Zr6GaSb (Pm-3)

Zr6GaSb was derived from Ta6GaSb (Pm-3; itself a constructed crystal) by replacing Ta by Zr.

Method
Structure relaxed by r2SCAN in our DFT code. Also run on that structure: the hybrid HSE06 (our DFT code). Relaxed separately: PBEsol (our DFT code) and the machine-learned potential PET-OMat-S.

Computing times, on virtual CPUs of a shared AMD EPYC server
Method | k-points | One run
r2SCAN (our DFT code) | 7×7×7 | 33 s on 1 CPU
PBEsol (our DFT code) | 7×7×7 | 21 s on 1 CPU
mBEEF (VASP) | 7×7×7 | not given
LAK (VASP) | 7×7×7 | not given
HSE06 (our DFT code) | 6×6×6 | 32 s on 6 CPUs
HISS (our DFT code) | 6×6×6 | 28 s on 6 CPUs
PET-OMat-S | n/a | under 1 s on 1 CPU
One run is the wall time to compute the 8-atom cell from scratch, at fixed geometry with those k-points, plus any analysis of its bands, orbitals and charges, which differs between methods.

HSE06 tends to make a metal's bands too wide and its moments too large, so a GGA is often nearer to measurement. The density of states is a broadened average over interpolated bands, and can be 20% or more from the value at the Fermi level itself.

Properties
Property | r2SCAN | HSE06 | PBEsol | PET-OMat-S
Formation energy (eV/atom) | −0.400 | n/a | −0.401 | −0.344
Volume per atom (Å³) | 21.52 | n/a | 20.76 | 21.59
Bulk modulus (GPa) | n/a | n/a | 111 | 95
Density of states at E_F (states/eV per atom) | 1.23 | 1.05 | 1.32 | n/a
Shear modulus (GPa) | n/a | n/a | 46 | 36
Debye temperature from elasticity (K) | n/a | n/a | 301 | 271
Highest phonon at Γ (cm⁻¹) | n/a | n/a | 238 | 228

It has no band gap in r2SCAN, and the states at the Fermi level are mainly Zr d. It has none in HSE06 or HISS either.

Stability
At 0 K, r2SCAN finds no imaginary vibration in a supercell of 64 atoms.

Structure
data_Zr6GaSb
_symmetry_space_group_name_H-M 'Pm-3'
_symmetry_Int_Tables_number 200
_cell_length_a 5.563
_cell_length_b 5.563
_cell_length_c 5.563
_cell_angle_alpha 90
_cell_angle_beta 90
_cell_angle_gamma 90
loop_
_atom_site_label
_atom_site_fract_x
_atom_site_fract_y
_atom_site_fract_z
Ga1 0 0 0
Sb1 0.5 0.5 0.5
Zr1 0 0.5 0.2448